Relaxed structures: Pm-3m SrTiO3(100) on P-4m2 AlInP2(001) [zincblende (100)]

2 cells of SrTiO3(100) on 2 of AlInP2(001), with [01-1] along [110]; the film is strained by +2.5% and +2.5% in the plane and −1.2% along its normal. The learned potential PET-MAD placed the film on the substrate, for up to three pairs of terminations. DFT then relaxed up to 6 Å on each side of the interface, with the rest of the substrate held and the rest of the film rigid, and the same atoms of each slab alone.

The interface (8 Al, 8 In, 30 O, 16 P, 10 Sr and 10 Ti atoms), relaxed in r2SCAN+rVV10:
82
Lattice="3.9996 3.9996 0 -3.9996 3.9996 0 0 0 53.76" pbc="T T F"
In -0.004 0.006 6.833
P -0.002 2.36 7.135
P -0.002 5.654 7.135
Al 1.999 2.001 8.496
Al 1.997 5.999 8.494
P -2.015 4.001 9.814
P 2.019 3.999 9.815
In 0 0 11.359
In 0 4 11.359
P 0 2 12.908
P 0 5.999 12.908
Al -2 2 14.203
Al 2 2 14.203
P -2 4 15.497
P 2 4 15.497
In 0 0 17.047
In 0 4 17.047
P 0 2 18.596
P 0 5.999 18.596
Al -2 2 19.891
Al 2 2 19.891
P -2 4 21.185
P 2 4 21.185
In 0 3.99 22.717
In 0 0.002 22.753
P 0.001 2.023 24.293
P 0 5.967 24.273
Al -1.987 5.989 25.597
Al 1.987 5.985 25.595
P -2.348 3.991 26.924
P 2.347 3.993 26.923
In -0.001 3.915 27.49
O 0.027 4.096 29.588
O 1.98 2.04 29.685
O -1.986 2.056 29.698
Ti -2.149 4.266 29.701
Ti 2.074 4.277 29.703
O -0.004 0.112 29.849
Sr -0.032 2.259 31.503
Sr -0.055 6.138 31.5
O -1.89 4.07 31.555
O 1.932 4.052 31.553
O 0.032 0.08 33.441
O -1.971 2.073 33.476
O 1.998 2.074 33.481
O 0.032 4.112 33.517
Ti -2.087 4.206 33.48
Ti 1.914 4.209 33.488
Sr -0.005 2.114 35.398
O -2.004 4.113 35.398
O 1.995 4.113 35.398
Sr -0.005 6.113 35.398
O -0.005 0.114 37.326
O -2.004 2.114 37.326
O 1.995 2.114 37.326
Ti -2.004 4.113 37.326
O -0.005 4.113 37.326
Ti 1.995 4.113 37.326
Sr -0.005 2.114 39.254
O -2.004 4.113 39.254
O 1.995 4.113 39.254
Sr -0.005 6.113 39.254
O -0.005 0.114 41.182
O -2.004 2.114 41.182
O 1.995 2.114 41.182
Ti -2.004 4.113 41.182
O -0.005 4.113 41.182
Ti 1.995 4.113 41.182
Sr 0.034 2.138 43.033
Sr 0.034 6.138 43.033
O -2.031 4.095 43.09
O 1.969 4.095 43.09
O -0.02 0.121 45.026
O -1.985 2.101 45.027
O 2.014 2.101 45.027
O -0.02 4.12 45.026
Ti -1.915 4.171 45.077
Ti 2.085 4.171 45.077
Sr 0.097 2.168 46.702
Sr 0.097 6.168 46.702
O -2.065 4.081 46.941
O 1.935 4.081 46.941

The strained slab of Pm-3m SrTiO3(100) alone (30 O, 10 Sr and 10 Ti atoms), relaxed in r2SCAN+rVV10:
50
Lattice="3.9996 3.9996 0 -3.9996 3.9996 0 0 0 30.72" pbc="T T F"
O -1.967 2.028 6.724
O -3.924 4.07 6.721
O 0.077 4.069 6.725
O -1.966 6.027 6.723
Ti -2.105 4.206 6.795
Ti 1.896 4.206 6.795
Sr -0.066 2.17 8.494
Sr -0.067 6.168 8.493
O -1.96 4.061 8.612
O 2.044 4.06 8.612
O 0.039 0.07 10.544
O -1.968 2.063 10.542
O 2.002 2.063 10.542
O 0.039 4.099 10.54
Ti -2.1 4.199 10.554
Ti 1.902 4.201 10.554
Sr -0.004 2.106 12.46
O -2.004 4.105 12.46
O 1.996 4.105 12.46
Sr -0.004 6.105 12.46
O -0.004 0.106 14.388
O -2.004 2.106 14.388
O 1.996 2.106 14.388
Ti -2.004 4.105 14.388
O -0.004 4.105 14.388
Ti 1.996 4.105 14.388
Sr -0.004 2.106 16.316
O -2.004 4.105 16.316
O 1.996 4.105 16.316
Sr -0.004 6.105 16.316
O -0.004 0.106 18.244
O -2.004 2.106 18.244
O 1.996 2.106 18.244
Ti -2.004 4.105 18.244
O -0.004 4.105 18.244
Ti 1.996 4.105 18.244
Sr 0.034 2.13 20.094
Sr 0.034 6.13 20.094
O -2.03 4.087 20.151
O 1.969 4.087 20.151
O -0.019 0.113 22.087
O -1.984 2.093 22.088
O 2.015 2.093 22.088
O -0.019 4.112 22.087
Ti -1.914 4.163 22.138
Ti 2.085 4.163 22.138
Sr 0.098 2.16 23.763
Sr 0.098 6.16 23.763
O -2.064 4.073 24.003
O 1.936 4.073 24.003

The interface (8 Al, 8 In, 30 O, 16 P, 10 Sr and 10 Ti atoms), relaxed in r2SCAN+rVV10:
82
Lattice="3.9996 3.9996 0 -3.9996 3.9996 0 0 0 53.76" pbc="T T F"
In -0.004 0.006 6.788
P -0.002 2.36 7.09
P -0.002 5.654 7.09
Al 1.997 5.999 8.449
Al 1.999 2.001 8.451
P -2.015 4.001 9.768
P 2.019 3.999 9.77
In 0 0 11.313
In 0 4 11.313
P 0 2 12.863
P 0 5.999 12.863
Al -2 2 14.158
Al 2 2 14.158
P -2 4 15.452
P 2 4 15.452
In 0 0 17.002
In 0 4 17.002
P 0 2 18.551
P 0 5.999 18.551
Al -2 2 19.846
Al 2 2 19.846
P -2 4 21.14
P 2 4 21.14
In 0 0.03 22.699
In 0 3.99 22.673
P -0.001 5.994 24.196
P 0 2.033 24.263
Al -1.956 5.997 25.53
Al 1.955 5.996 25.529
P -2.321 4.022 26.876
P 2.319 4.023 26.877
In -0.001 3.712 27.51
O 0.007 3.182 29.589
O 0.002 6.926 29.772
Sr -2.036 5.316 29.852
Sr 2.005 5.322 29.854
O -0.013 1.169 31.524
Ti -0.028 7.262 31.542
O -1.972 3.216 31.608
O 1.986 3.186 31.616
Ti -0.022 3.285 31.623
O 0.018 5.128 31.69
O 0 3.103 33.526
O 0.008 7.166 33.549
Sr -2.017 5.209 33.578
Sr 1.996 5.211 33.578
O -0.002 1.168 35.452
O -2.002 3.168 35.452
Ti -0.002 3.168 35.452
O 1.998 3.168 35.452
O -0.002 5.168 35.452
Ti -0.002 7.168 35.452
O -0.002 3.168 37.38
Sr -2.002 5.168 37.38
Sr 1.998 5.168 37.38
O -0.002 7.168 37.38
O -0.002 1.168 39.308
O -2.002 3.168 39.308
Ti -0.002 3.168 39.308
O 1.998 3.168 39.308
O -0.002 5.168 39.308
Ti -0.002 7.168 39.308
O -0.002 3.168 41.236
Sr -2.002 5.168 41.236
Sr 1.998 5.168 41.236
O -0.002 7.168 41.236
O 0.026 1.207 43.149
Ti -0.099 3.086 43.136
O 0.026 5.206 43.149
Ti -0.099 7.086 43.136
O -1.953 3.185 43.153
O 2.047 3.185 43.153
O 0.046 3.17 45.08
O 0.046 7.17 45.08
Sr -2.079 5.186 45.199
Sr 1.921 5.186 45.199
Ti -0.106 3.266 46.898
Ti -0.106 7.266 46.898
O 0.031 1.102 46.985
O -1.923 3.136 46.969
O 2.076 3.136 46.969
O 0.031 5.102 46.985

The strained slab of Pm-3m SrTiO3(100) alone (30 O, 10 Sr and 10 Ti atoms), relaxed in r2SCAN+rVV10:
50
Lattice="3.9996 3.9996 0 -3.9996 3.9996 0 0 0 30.72" pbc="T T F"
O 0.013 3.25 6.708
O 0.065 7.197 6.708
Sr -2.056 5.09 6.952
Sr 1.915 5.118 6.952
O -0.015 1.192 8.613
Ti -0.068 3.107 8.579
O -1.987 3.17 8.645
O 2.011 3.164 8.614
O -0.008 5.194 8.646
Ti -0.069 7.108 8.579
O 0.025 3.191 10.56
Sr -2.027 5.154 10.622
Sr 1.974 5.153 10.623
O 0.009 7.207 10.56
O -0.001 1.181 12.473
O -2 3.181 12.473
Ti -0.001 3.181 12.473
O 1.999 3.181 12.473
O -0.001 5.181 12.473
Ti -0.001 7.18 12.473
O -0.001 3.181 14.401
Sr -2 5.181 14.401
Sr 1.999 5.181 14.401
O -0.001 7.18 14.401
O -0.001 1.181 16.329
O -2 3.181 16.329
Ti -0.001 3.181 16.329
O 1.999 3.181 16.329
O -0.001 5.181 16.329
Ti -0.001 7.18 16.329
O -0.001 3.181 18.257
Sr -2 5.181 18.257
Sr 1.999 5.181 18.257
O -0.001 7.18 18.257
O 0.027 1.219 20.17
Ti -0.098 3.099 20.157
O -1.952 3.198 20.174
O 2.048 3.198 20.174
O 0.027 5.219 20.17
Ti -0.098 7.099 20.157
O 0.047 3.183 22.101
O 0.047 7.182 22.101
Sr -2.078 5.199 22.22
Sr 1.922 5.199 22.22
Ti -0.105 3.279 23.919
Ti -0.105 7.278 23.919
O 0.032 1.115 24.006
O -1.922 3.149 23.99
O 2.077 3.149 23.99
O 0.032 5.115 24.006
